Relaxed structures from a DFT study of these cases:
- a single Mo adatom on TiN(111), with a full layer of O in the places of the next N
- a 2-atom Mo cluster on TiN(111), with a full layer of O in the places of the next N
- a 3-atom Mo cluster on TiN(111), with a full layer of O in the places of the next N
- a 4-atom Mo cluster on TiN(111), with a full layer of O in the places of the next N
- a 5-atom Mo cluster on TiN(111), with a full layer of O in the places of the next N
- a 6-atom Mo cluster on TiN(111), with a full layer of O in the places of the next N

They can include metastable forms and reference structures, such as a clean host or a free molecule. Learned potentials proposed many of the starting structures, and made any amorphous part.

A slab (Mo2N36O24Ti48, net moment 2 μB), relaxed in RPBE with the first 48 atoms held:
110
Lattice="10.3475 0 0 -5.1737 8.9612 0 0 0 27.7" pbc="T T F"
O 1.725 0 2
O 6.898 0 2
O -0.862 1.494 2
O 4.311 1.494 2
O 1.725 2.987 2
O 6.898 2.987 2
O -0.862 4.481 2
O 4.311 4.481 2
O -3.449 5.974 2
O 1.725 5.974 2
O -0.862 7.468 2
O 4.311 7.468 2
Ti 3.449 0 2.95
Ti 8.623 0 2.95
Ti 0.862 1.494 2.95
Ti 6.036 1.494 2.95
Ti -1.725 2.987 2.95
Ti 3.449 2.987 2.95
Ti 0.862 4.481 2.95
Ti 6.036 4.481 2.95
Ti -1.725 5.974 2.95
Ti 3.449 5.974 2.95
Ti -4.312 7.468 2.95
Ti 0.862 7.468 2.95
N 0 0 4.17
N 5.174 0 4.17
N 2.587 1.494 4.17
N 7.761 1.494 4.17
N 0 2.987 4.17
N 5.174 2.987 4.17
N -2.587 4.481 4.17
N 2.587 4.481 4.17
N 0 5.974 4.17
N 5.174 5.974 4.17
N -2.587 7.468 4.17
N 2.587 7.468 4.17
Ti 1.725 0 5.389
Ti 6.898 0 5.389
Ti -0.862 1.494 5.389
Ti 4.311 1.494 5.389
Ti 1.725 2.987 5.389
Ti 6.898 2.987 5.389
Ti -0.862 4.481 5.389
Ti 4.311 4.481 5.389
Ti -3.449 5.974 5.389
Ti 1.725 5.974 5.389
Ti -0.862 7.468 5.389
Ti 4.311 7.468 5.389
N 8.623 0.001 6.64
N 0.86 1.494 6.645
N 6.034 1.49 6.644
N -1.722 2.988 6.644
N 3.447 2.983 6.644
N 0.863 4.481 6.64
N 6.035 4.479 6.64
N -1.724 5.971 6.643
N 3.448 5.977 6.644
N 0.864 7.466 6.645
N 6.033 7.466 6.642
N -1.728 8.955 6.639
Ti 2.591 1.484 7.887
Ti 7.759 1.492 7.87
Ti -0.001 2.996 7.892
Ti 5.172 2.985 7.863
Ti 2.586 4.478 7.87
Ti 7.751 4.474 7.877
Ti -0.006 5.966 7.884
Ti 5.173 5.963 7.877
Ti -2.594 7.454 7.881
Ti 2.595 7.471 7.892
Ti -0.01 8.96 7.887
Ti 5.169 8.953 7.884
N 1.729 0.011 9.132
N 4.307 1.485 9.133
N 9.48 1.496 9.142
N 1.716 2.989 9.135
N 6.893 2.986 9.128
N -0.859 4.477 9.134
N 4.313 4.476 9.128
N 1.729 5.971 9.142
N 6.896 5.971 9.129
N -0.855 7.477 9.132
N 4.306 7.468 9.134
N 1.73 8.955 9.135
Ti 6.035 1.454 10.334
Ti 3.415 2.966 10.334
Ti 6.044 4.494 10.311
Ti -1.679 5.994 10.317
Ti -4.317 7.517 10.317
Ti 8.612 0.022 10.42
Ti 0.862 1.494 10.403
Ti -1.714 2.986 10.377
Ti 0.887 4.482 10.421
Ti 3.443 5.983 10.377
Ti 0.863 7.467 10.403
Ti -1.741 8.934 10.418
O 10.338 0.012 11.372
O 2.584 1.482 11.374
O 7.748 1.507 11.377
O 0.008 2.991 11.37
O 2.605 4.476 11.377
O 0.015 5.972 11.372
O -2.605 7.436 11.404
O 2.585 7.477 11.37
O -0.009 8.953 11.374
O 5.148 2.942 11.471
O -2.527 4.489 11.508
O 5.151 6.03 11.508
Mo 6.497 5.279 12.847
Mo 5.476 3.511 13.428

A slab (Mo2N36O24Ti48, net moment 2 μB), relaxed in PBEsol with the first 48 atoms held:
110
Lattice="10.3475 0 0 -5.1737 8.9612 0 0 0 27.7" pbc="T T F"
O 1.725 0 2
O 6.898 0 2
O -0.862 1.494 2
O 4.311 1.494 2
O 1.725 2.987 2
O 6.898 2.987 2
O -0.862 4.481 2
O 4.311 4.481 2
O -3.449 5.974 2
O 1.725 5.974 2
O -0.862 7.468 2
O 4.311 7.468 2
Ti 3.449 0 2.95
Ti 8.623 0 2.95
Ti 0.862 1.494 2.95
Ti 6.036 1.494 2.95
Ti -1.725 2.987 2.95
Ti 3.449 2.987 2.95
Ti 0.862 4.481 2.95
Ti 6.036 4.481 2.95
Ti -1.725 5.974 2.95
Ti 3.449 5.974 2.95
Ti -4.312 7.468 2.95
Ti 0.862 7.468 2.95
N 0 0 4.17
N 5.174 0 4.17
N 2.587 1.494 4.17
N 7.761 1.494 4.17
N 0 2.987 4.17
N 5.174 2.987 4.17
N -2.587 4.481 4.17
N 2.587 4.481 4.17
N 0 5.974 4.17
N 5.174 5.974 4.17
N -2.587 7.468 4.17
N 2.587 7.468 4.17
Ti 1.725 0 5.389
Ti 6.898 0 5.389
Ti -0.862 1.494 5.389
Ti 4.311 1.494 5.389
Ti 1.725 2.987 5.389
Ti 6.898 2.987 5.389
Ti -0.862 4.481 5.389
Ti 4.311 4.481 5.389
Ti -3.449 5.974 5.389
Ti 1.725 5.974 5.389
Ti -0.862 7.468 5.389
Ti 4.311 7.468 5.389
N 8.623 0 6.594
N 0.861 1.494 6.598
N 6.033 1.489 6.598
N -1.722 2.987 6.597
N 3.447 2.983 6.598
N 0.862 4.481 6.594
N 6.035 4.479 6.596
N -1.725 5.971 6.596
N 3.448 5.976 6.597
N 0.863 7.466 6.598
N 6.033 7.466 6.596
N -1.728 8.956 6.594
Ti 2.591 1.484 7.813
Ti 7.758 1.49 7.792
Ti 0 2.994 7.813
Ti 5.171 2.982 7.784
Ti 2.585 4.477 7.792
Ti 7.752 4.473 7.797
Ti -0.005 5.967 7.807
Ti 5.171 5.963 7.797
Ti -2.595 7.454 7.806
Ti 2.593 7.471 7.813
Ti -0.011 8.96 7.813
Ti 5.17 8.953 7.807
N 1.73 0.012 9.024
N 4.307 1.485 9.028
N 9.48 1.495 9.032
N 1.716 2.988 9.026
N 6.894 2.983 9.02
N -0.859 4.476 9.024
N 4.31 4.475 9.02
N 1.729 5.971 9.032
N 6.896 5.97 9.024
N -0.854 7.478 9.024
N 4.306 7.469 9.024
N 1.73 8.954 9.026
Ti 6.037 1.447 10.202
Ti -1.707 2.983 10.24
Ti 3.408 2.964 10.202
Ti 6.044 4.494 10.168
Ti -1.669 5.996 10.184
Ti 3.437 5.987 10.24
Ti -4.32 7.527 10.184
Ti 8.611 0.025 10.277
Ti 0.864 1.495 10.263
Ti 0.89 4.482 10.277
Ti 0.863 7.47 10.263
Ti -1.742 8.932 10.278
O 10.336 0.011 11.204
O 2.584 1.481 11.207
O 7.75 1.509 11.208
O 0.009 2.989 11.199
O 2.605 4.479 11.208
O 0.015 5.97 11.204
O -2.611 7.426 11.245
O 2.584 7.477 11.199
O -0.01 8.953 11.207
O 5.151 2.948 11.299
O -2.509 4.481 11.328
O 5.135 6.042 11.328
Mo 6.519 5.317 12.579
Mo 5.503 3.557 13.173

A slab (Mo2N36O24Ti48, net moment 1.4 μB), relaxed in RPBE with the first 48 atoms held:
110
Lattice="10.3475 0 0 -5.1737 8.9612 0 0 0 27.7" pbc="T T F"
O 1.725 0 2
O 6.898 0 2
O -0.862 1.494 2
O 4.311 1.494 2
O 1.725 2.987 2
O 6.898 2.987 2
O -0.862 4.481 2
O 4.311 4.481 2
O -3.449 5.974 2
O 1.725 5.974 2
O -0.862 7.468 2
O 4.311 7.468 2
Ti 3.449 0 2.95
Ti 8.623 0 2.95
Ti 0.862 1.494 2.95
Ti 6.036 1.494 2.95
Ti -1.725 2.987 2.95
Ti 3.449 2.987 2.95
Ti 0.862 4.481 2.95
Ti 6.036 4.481 2.95
Ti -1.725 5.974 2.95
Ti 3.449 5.974 2.95
Ti -4.312 7.468 2.95
Ti 0.862 7.468 2.95
N 0 0 4.17
N 5.174 0 4.17
N 2.587 1.494 4.17
N 7.761 1.494 4.17
N 0 2.987 4.17
N 5.174 2.987 4.17
N -2.587 4.481 4.17
N 2.587 4.481 4.17
N 0 5.974 4.17
N 5.174 5.974 4.17
N -2.587 7.468 4.17
N 2.587 7.468 4.17
Ti 1.725 0 5.389
Ti 6.898 0 5.389
Ti -0.862 1.494 5.389
Ti 4.311 1.494 5.389
Ti 1.725 2.987 5.389
Ti 6.898 2.987 5.389
Ti -0.862 4.481 5.389
Ti 4.311 4.481 5.389
Ti -3.449 5.974 5.389
Ti 1.725 5.974 5.389
Ti -0.862 7.468 5.389
Ti 4.311 7.468 5.389
N 3.45 0 6.64
N 8.624 0 6.637
N 0.865 1.493 6.644
N 6.035 1.495 6.637
N -1.725 2.987 6.64
N 3.449 2.99 6.644
N 0.86 4.479 6.644
N 6.034 4.483 6.644
N -1.725 5.972 6.644
N 3.449 5.975 6.64
N -4.309 7.469 6.644
N 0.862 7.467 6.637
Ti 5.176 0 7.868
Ti 10.341 0 7.877
Ti 2.592 1.493 7.878
Ti 7.759 1.491 7.868
Ti -0.003 2.983 7.878
Ti 5.177 2.982 7.877
Ti 2.584 4.486 7.877
Ti 7.758 4.476 7.878
Ti 0.003 5.979 7.877
Ti 5.17 5.979 7.877
Ti -2.581 7.468 7.877
Ti 2.586 7.47 7.868
N 1.73 0 9.141
N 6.898 0 9.114
N -0.856 1.502 9.128
N 4.301 1.495 9.129
N 1.725 2.987 9.14
N 6.902 2.997 9.128
N -0.865 4.476 9.141
N 4.309 4.485 9.141
N -3.449 5.974 9.14
N 1.729 5.964 9.128
N -0.873 7.466 9.128
N 4.318 7.459 9.128
Ti 8.649 0 10.306
Ti 6.023 1.516 10.306
Ti 0.849 7.446 10.306
Ti 3.47 0 10.395
Ti 0.871 1.488 10.404
Ti 3.449 2.998 10.404
Ti 8.612 2.969 10.395
Ti 0.853 4.476 10.404
Ti 6.026 4.486 10.404
Ti -1.724 5.963 10.404
Ti 3.439 5.992 10.395
Ti -4.302 7.474 10.404
O 0.002 0 11.36
O 5.216 0 11.445
O 2.595 1.495 11.365
O 7.739 1.457 11.445
O -0.002 2.98 11.365
O 5.173 2.989 11.361
O 2.581 4.487 11.365
O 7.755 4.475 11.365
O -0.001 5.973 11.36
O 5.171 5.982 11.365
O -2.579 7.466 11.365
O 2.566 7.504 11.445
Mo 1.727 8.957 13.011
Mo 1.736 8.942 14.973

A slab (Mo2N36O24Ti48, net moment 2.5 μB), relaxed in PBEsol with the first 48 atoms held:
110
Lattice="10.3475 0 0 -5.1737 8.9612 0 0 0 27.7" pbc="T T F"
O 1.725 0 2
O 6.898 0 2
O -0.862 1.494 2
O 4.311 1.494 2
O 1.725 2.987 2
O 6.898 2.987 2
O -0.862 4.481 2
O 4.311 4.481 2
O -3.449 5.974 2
O 1.725 5.974 2
O -0.862 7.468 2
O 4.311 7.468 2
Ti 3.449 0 2.95
Ti 8.623 0 2.95
Ti 0.862 1.494 2.95
Ti 6.036 1.494 2.95
Ti -1.725 2.987 2.95
Ti 3.449 2.987 2.95
Ti 0.862 4.481 2.95
Ti 6.036 4.481 2.95
Ti -1.725 5.974 2.95
Ti 3.449 5.974 2.95
Ti -4.312 7.468 2.95
Ti 0.862 7.468 2.95
N 0 0 4.17
N 5.174 0 4.17
N 2.587 1.494 4.17
N 7.761 1.494 4.17
N 0 2.987 4.17
N 5.174 2.987 4.17
N -2.587 4.481 4.17
N 2.587 4.481 4.17
N 0 5.974 4.17
N 5.174 5.974 4.17
N -2.587 7.468 4.17
N 2.587 7.468 4.17
Ti 1.725 0 5.389
Ti 6.898 0 5.389
Ti -0.862 1.494 5.389
Ti 4.311 1.494 5.389
Ti 1.725 2.987 5.389
Ti 6.898 2.987 5.389
Ti -0.862 4.481 5.389
Ti 4.311 4.481 5.389
Ti -3.449 5.974 5.389
Ti 1.725 5.974 5.389
Ti -0.862 7.468 5.389
Ti 4.311 7.468 5.389
N 3.452 0 6.595
N 8.619 0 6.593
N 0.863 1.491 6.598
N 6.038 1.49 6.593
N 3.452 2.989 6.598
N 8.622 2.985 6.595
N 0.86 4.482 6.598
N 6.034 4.479 6.598
N -1.722 5.973 6.598
N 3.448 5.977 6.595
N -4.311 7.47 6.598
N 0.864 7.471 6.593
Ti 5.178 0 7.801
Ti 10.336 0 7.8
Ti 2.586 1.493 7.795
Ti 7.759 1.49 7.801
Ti 0 2.988 7.795
Ti 5.18 2.977 7.8
Ti -2.586 4.481 7.795
Ti 2.588 4.48 7.794
Ti 0.006 5.985 7.8
Ti 5.174 5.974 7.795
Ti -2.587 7.468 7.795
Ti 2.585 7.471 7.801
N 1.73 0 9.029
N 6.898 0 9.027
N -0.851 1.504 9.015
N 4.297 1.498 9.015
N 1.725 2.987 9.028
N 6.902 3.002 9.015
N -0.865 4.476 9.029
N 4.309 4.486 9.029
N -3.449 5.974 9.028
N 1.728 5.96 9.015
N -0.877 7.464 9.015
N 4.323 7.457 9.015
Ti 8.672 0 10.177
Ti 6.012 1.537 10.177
Ti 0.838 7.426 10.177
Ti 3.474 0 10.26
Ti 0.871 1.492 10.259
Ti 3.446 2.996 10.259
Ti 8.611 2.966 10.259
Ti 0.855 4.474 10.259
Ti 6.03 4.488 10.259
Ti -1.728 5.965 10.258
Ti 3.437 5.995 10.26
Ti -4.301 7.47 10.259
O 0.006 0 11.197
O 2.589 1.496 11.189
O 0.001 2.984 11.189
O 5.17 2.993 11.197
O 2.584 4.482 11.189
O 7.757 4.48 11.189
O -0.003 5.969 11.198
O 5.175 5.978 11.189
O -2.584 7.465 11.189
O 5.156 0 11.311
O 7.769 1.509 11.311
O 2.596 7.453 11.311
Mo 6.899 0 12.457
Mo 6.902 0.001 14.497

A slab (Mo3N36O24Ti48), relaxed in r2SCAN+rVV10 with the first 48 atoms held:
111
Lattice="10.3475 0 0 -5.1737 8.9612 0 0 0 27.7" pbc="T T F"
O 1.725 0 2
O 6.898 0 2
O -0.862 1.494 2
O 4.311 1.494 2
O 1.725 2.987 2
O 6.898 2.987 2
O -0.862 4.481 2
O 4.311 4.481 2
O -3.449 5.974 2
O 1.725 5.974 2
O -0.862 7.468 2
O 4.311 7.468 2
Ti 3.449 0 2.95
Ti 8.623 0 2.95
Ti 0.862 1.494 2.95
Ti 6.036 1.494 2.95
Ti -1.725 2.987 2.95
Ti 3.449 2.987 2.95
Ti 0.862 4.481 2.95
Ti 6.036 4.481 2.95
Ti -1.725 5.974 2.95
Ti 3.449 5.974 2.95
Ti -4.312 7.468 2.95
Ti 0.862 7.468 2.95
N 0 0 4.17
N 5.174 0 4.17
N 2.587 1.494 4.17
N 7.761 1.494 4.17
N 0 2.987 4.17
N 5.174 2.987 4.17
N -2.587 4.481 4.17
N 2.587 4.481 4.17
N 0 5.974 4.17
N 5.174 5.974 4.17
N -2.587 7.468 4.17
N 2.587 7.468 4.17
Ti 1.725 0 5.389
Ti 6.898 0 5.389
Ti -0.862 1.494 5.389
Ti 4.311 1.494 5.389
Ti 1.725 2.987 5.389
Ti 6.898 2.987 5.389
Ti -0.862 4.481 5.389
Ti 4.311 4.481 5.389
Ti -3.449 5.974 5.389
Ti 1.725 5.974 5.389
Ti -0.862 7.468 5.389
Ti 4.311 7.468 5.389
N 8.622 0.004 6.61
N 0.86 1.496 6.61
N 6.033 1.491 6.61
N -1.726 2.99 6.611
N 3.449 2.983 6.611
N 0.865 4.482 6.611
N 6.035 4.478 6.61
N -1.721 5.974 6.61
N 3.452 5.974 6.611
N -4.313 7.47 6.61
N 0.865 7.466 6.611
N -1.726 8.958 6.61
Ti -0.002 0.004 7.834
Ti 2.583 1.487 7.823
Ti 7.756 1.499 7.824
Ti -0.003 2.993 7.823
Ti 5.172 2.983 7.834
Ti -2.592 4.491 7.832
Ti 2.594 4.48 7.823
Ti 0.005 5.974 7.834
Ti 5.186 5.974 7.831
Ti -2.592 7.457 7.832
Ti 2.594 7.468 7.823
Ti -0.003 8.955 7.822
N 1.726 0.011 9.055
N 6.898 0 9.07
N -0.857 1.485 9.064
N 4.317 1.502 9.063
N 1.725 2.987 9.07
N 6.9 2.976 9.056
N -0.854 4.475 9.056
N 4.302 4.476 9.055
N -3.448 5.974 9.061
N 1.714 5.974 9.063
N -0.854 7.474 9.056
N 4.301 7.473 9.055
Ti 3.471 0.04 10.246
Ti -1.703 2.949 10.245
Ti 6.024 4.461 10.211
Ti -1.703 5.975 10.22
Ti 3.402 5.975 10.244
Ti -4.323 7.488 10.21
Ti 0.865 1.491 10.316
Ti 6.039 1.498 10.316
Ti 3.451 2.993 10.316
Ti 0.856 4.481 10.317
Ti 0.857 7.47 10.316
Ti 3.453 8.957 10.316
O 2.586 1.49 11.255
O 7.759 1.496 11.255
O -0.001 2.99 11.254
O 5.176 2.989 11.265
O -2.573 4.457 11.326
O 2.591 4.482 11.256
O -0.002 5.974 11.265
O 5.146 5.974 11.319
O -2.573 7.492 11.325
O 2.591 7.467 11.256
O -5.172 8.959 11.266
O -0.002 8.959 11.254
Mo 7.481 4.856 13.331
Mo 5.553 5.979 13.342
Mo -2.866 7.1 13.331

A slab (Mo3N36O24Ti48), relaxed in r2SCAN+rVV10 with the first 48 atoms held:
111
Lattice="10.3475 0 0 -5.1737 8.9612 0 0 0 27.7" pbc="T T F"
O 1.725 0 2
O 6.898 0 2
O -0.862 1.494 2
O 4.311 1.494 2
O 1.725 2.987 2
O 6.898 2.987 2
O -0.862 4.481 2
O 4.311 4.481 2
O -3.449 5.974 2
O 1.725 5.974 2
O -0.862 7.468 2
O 4.311 7.468 2
Ti 3.449 0 2.95
Ti 8.623 0 2.95
Ti 0.862 1.494 2.95
Ti 6.036 1.494 2.95
Ti -1.725 2.987 2.95
Ti 3.449 2.987 2.95
Ti 0.862 4.481 2.95
Ti 6.036 4.481 2.95
Ti -1.725 5.974 2.95
Ti 3.449 5.974 2.95
Ti -4.312 7.468 2.95
Ti 0.862 7.468 2.95
N 0 0 4.17
N 5.174 0 4.17
N 2.587 1.494 4.17
N 7.761 1.494 4.17
N 0 2.987 4.17
N 5.174 2.987 4.17
N -2.587 4.481 4.17
N 2.587 4.481 4.17
N 0 5.974 4.17
N 5.174 5.974 4.17
N -2.587 7.468 4.17
N 2.587 7.468 4.17
Ti 1.725 0 5.389
Ti 6.898 0 5.389
Ti -0.862 1.494 5.389
Ti 4.311 1.494 5.389
Ti 1.725 2.987 5.389
Ti 6.898 2.987 5.389
Ti -0.862 4.481 5.389
Ti 4.311 4.481 5.389
Ti -3.449 5.974 5.389
Ti 1.725 5.974 5.389
Ti -0.862 7.468 5.389
Ti 4.311 7.468 5.389
N 3.453 0 6.606
N 8.62 0.005 6.612
N 0.858 1.497 6.609
N 6.039 1.494 6.612
N -1.726 2.99 6.61
N 3.448 2.984 6.61
N 0.865 4.48 6.612
N 6.031 4.477 6.61
N -1.721 5.973 6.606
N 3.446 5.969 6.613
N 0.868 7.468 6.612
N 6.031 7.467 6.605
Ti 2.58 1.486 7.819
Ti 7.764 1.502 7.84
Ti -0.006 2.99 7.839
Ti 5.167 2.984 7.84
Ti 2.59 4.471 7.841
Ti 7.754 4.487 7.819
Ti -0.002 5.976 7.823
Ti 5.172 5.978 7.82
Ti -2.592 7.467 7.805
Ti 2.602 7.467 7.83
Ti -0.002 8.959 7.823
Ti 5.172 8.956 7.82
N 1.727 0.003 9.037
N -3.447 5.97 9.037
N -0.853 7.467 9.049
N 6.899 0 9.072
N 4.313 1.498 9.066
N 9.475 1.498 9.065
N 1.732 2.998 9.065
N 6.905 2.977 9.065
N -0.861 4.477 9.066
N 4.302 4.476 9.066
N 1.725 5.974 9.072
N 4.299 7.468 9.057
Ti 3.478 0.014 10.23
Ti 0.851 1.541 10.23
Ti 6.026 4.435 10.233
Ti -1.698 5.96 10.232
Ti 6.027 7.468 10.171
Ti 8.624 0.016 10.294
Ti 6.042 1.49 10.324
Ti -1.739 3.011 10.32
Ti 3.435 2.963 10.321
Ti 0.868 4.485 10.325
Ti 3.451 5.958 10.295
Ti 0.89 7.468 10.325
O -0.005 2.998 11.25
O -0.001 5.985 11.239
O 2.605 7.468 11.246
O 0 8.95 11.239
O 0.024 0.036 11.322
O 2.545 1.413 11.317
O 7.759 1.504 11.254
O 5.169 2.976 11.251
O 2.585 4.47 11.255
O -2.625 4.555 11.312
O 5.2 5.94 11.326
O -2.574 7.469 11.298
Mo 6.532 6.368 12.939
Mo -3.798 8.588 12.919
Mo 5.601 7.488 14.585

A slab (Mo3N36O24Ti48), relaxed in RPBE with the first 48 atoms held:
111
Lattice="10.3475 0 0 -5.1737 8.9612 0 0 0 27.7" pbc="T T F"
O 1.725 0 2
O 6.898 0 2
O -0.862 1.494 2
O 4.311 1.494 2
O 1.725 2.987 2
O 6.898 2.987 2
O -0.862 4.481 2
O 4.311 4.481 2
O -3.449 5.974 2
O 1.725 5.974 2
O -0.862 7.468 2
O 4.311 7.468 2
Ti 3.449 0 2.95
Ti 8.623 0 2.95
Ti 0.862 1.494 2.95
Ti 6.036 1.494 2.95
Ti -1.725 2.987 2.95
Ti 3.449 2.987 2.95
Ti 0.862 4.481 2.95
Ti 6.036 4.481 2.95
Ti -1.725 5.974 2.95
Ti 3.449 5.974 2.95
Ti -4.312 7.468 2.95
Ti 0.862 7.468 2.95
N 0 0 4.17
N 5.174 0 4.17
N 2.587 1.494 4.17
N 7.761 1.494 4.17
N 0 2.987 4.17
N 5.174 2.987 4.17
N -2.587 4.481 4.17
N 2.587 4.481 4.17
N 0 5.974 4.17
N 5.174 5.974 4.17
N -2.587 7.468 4.17
N 2.587 7.468 4.17
Ti 1.725 0 5.389
Ti 6.898 0 5.389
Ti -0.862 1.494 5.389
Ti 4.311 1.494 5.389
Ti 1.725 2.987 5.389
Ti 6.898 2.987 5.389
Ti -0.862 4.481 5.389
Ti 4.311 4.481 5.389
Ti -3.449 5.974 5.389
Ti 1.725 5.974 5.389
Ti -0.862 7.468 5.389
Ti 4.311 7.468 5.389
N 8.623 0.004 6.643
N 0.859 1.496 6.643
N 6.033 1.491 6.643
N -1.726 2.99 6.643
N 3.449 2.984 6.643
N 0.866 4.482 6.643
N 6.035 4.479 6.642
N -1.722 5.974 6.642
N 3.452 5.974 6.643
N -4.313 7.47 6.642
N 0.865 7.466 6.643
N -1.726 8.958 6.643
Ti -0.002 0.004 7.889
Ti 2.582 1.487 7.878
Ti 7.756 1.5 7.879
Ti -0.003 2.993 7.878
Ti 5.172 2.983 7.889
Ti -2.592 4.491 7.886
Ti 2.594 4.48 7.878
Ti 0.005 5.974 7.889
Ti 5.186 5.974 7.885
Ti -2.592 7.457 7.886
Ti 2.594 7.468 7.878
Ti -0.003 8.955 7.878
N 1.724 0.009 9.128
N 6.898 0 9.142
N -0.859 1.488 9.136
N 4.315 1.499 9.136
N 1.725 2.987 9.142
N 6.898 2.978 9.128
N -0.854 4.476 9.128
N 4.303 4.476 9.129
N -3.449 5.974 9.133
N 1.719 5.974 9.136
N -0.854 7.473 9.128
N 4.303 7.472 9.129
Ti 3.47 0.036 10.338
Ti -1.704 2.952 10.337
Ti 6.025 4.463 10.305
Ti -1.703 5.974 10.308
Ti 3.406 5.975 10.339
Ti -4.322 7.486 10.305
Ti 0.864 1.491 10.405
Ti 6.039 1.497 10.406
Ti 3.451 2.991 10.405
Ti 0.857 4.48 10.405
Ti 0.858 7.47 10.405
Ti 3.452 8.958 10.405
O 2.586 1.49 11.381
O 7.76 1.497 11.381
O -0.001 2.989 11.381
O 5.175 2.99 11.39
O 2.59 4.481 11.381
O -0.001 5.974 11.388
O 2.59 7.467 11.381
O -5.172 8.959 11.39
O -0.002 8.959 11.38
O -2.578 4.468 11.476
O 5.156 5.974 11.469
O -2.578 7.48 11.476
Mo 7.531 4.853 13.515
Mo 5.59 5.976 13.52
Mo -2.817 7.098 13.515

A slab (Mo3N36O24Ti48), relaxed in PBEsol with the first 48 atoms held:
111
Lattice="10.3475 0 0 -5.1737 8.9612 0 0 0 27.7" pbc="T T F"
O 1.725 0 2
O 6.898 0 2
O -0.862 1.494 2
O 4.311 1.494 2
O 1.725 2.987 2
O 6.898 2.987 2
O -0.862 4.481 2
O 4.311 4.481 2
O -3.449 5.974 2
O 1.725 5.974 2
O -0.862 7.468 2
O 4.311 7.468 2
Ti 3.449 0 2.95
Ti 8.623 0 2.95
Ti 0.862 1.494 2.95
Ti 6.036 1.494 2.95
Ti -1.725 2.987 2.95
Ti 3.449 2.987 2.95
Ti 0.862 4.481 2.95
Ti 6.036 4.481 2.95
Ti -1.725 5.974 2.95
Ti 3.449 5.974 2.95
Ti -4.312 7.468 2.95
Ti 0.862 7.468 2.95
N 0 0 4.17
N 5.174 0 4.17
N 2.587 1.494 4.17
N 7.761 1.494 4.17
N 0 2.987 4.17
N 5.174 2.987 4.17
N -2.587 4.481 4.17
N 2.587 4.481 4.17
N 0 5.974 4.17
N 5.174 5.974 4.17
N -2.587 7.468 4.17
N 2.587 7.468 4.17
Ti 1.725 0 5.389
Ti 6.898 0 5.389
Ti -0.862 1.494 5.389
Ti 4.311 1.494 5.389
Ti 1.725 2.987 5.389
Ti 6.898 2.987 5.389
Ti -0.862 4.481 5.389
Ti 4.311 4.481 5.389
Ti -3.449 5.974 5.389
Ti 1.725 5.974 5.389
Ti -0.862 7.468 5.389
Ti 4.311 7.468 5.389
N 8.623 0.003 6.596
N 0.86 1.495 6.597
N 6.033 1.492 6.597
N -1.726 2.99 6.597
N 3.45 2.984 6.597
N 0.865 4.482 6.597
N 6.035 4.479 6.598
N -1.722 5.974 6.598
N 3.453 5.974 6.597
N -4.312 7.47 6.598
N 0.865 7.466 6.597
N -1.726 8.958 6.597
Ti -0.002 0.004 7.813
Ti 2.583 1.489 7.801
Ti 7.757 1.498 7.802
Ti -0.002 2.993 7.802
Ti 5.172 2.984 7.813
Ti -2.592 4.49 7.811
Ti 2.593 4.48 7.801
Ti 0.004 5.974 7.812
Ti 5.184 5.974 7.811
Ti -2.592 7.458 7.811
Ti 2.593 7.469 7.801
Ti -0.002 8.956 7.801
N 1.726 0.01 9.022
N 6.898 0 9.034
N -0.858 1.486 9.028
N 4.316 1.501 9.028
N 1.725 2.987 9.034
N 6.899 2.978 9.022
N -0.855 4.475 9.022
N 4.302 4.477 9.023
N -3.449 5.974 9.031
N 1.716 5.974 9.028
N -0.854 7.474 9.022
N 4.302 7.471 9.023
Ti 3.476 0.047 10.203
Ti -1.698 2.941 10.202
Ti 6.021 4.456 10.175
Ti -1.695 5.974 10.176
Ti 3.395 5.974 10.203
Ti -4.326 7.493 10.175
Ti 0.867 1.49 10.267
Ti 6.041 1.498 10.267
Ti 3.45 2.993 10.266
Ti 0.856 4.478 10.266
Ti 0.856 7.471 10.266
Ti 3.45 8.956 10.266
O 5.172 0 11.212
O 2.587 1.492 11.212
O 7.761 1.496 11.212
O -0.002 2.988 11.212
O 5.175 2.989 11.224
O 2.589 4.482 11.212
O -0.001 5.974 11.222
O 2.589 7.467 11.212
O -5.173 8.959 11.224
O -2.574 4.46 11.291
O 5.147 5.974 11.288
O -2.573 7.489 11.291
Mo 7.532 4.862 13.269
Mo 5.603 5.976 13.271
Mo -2.815 7.089 13.27
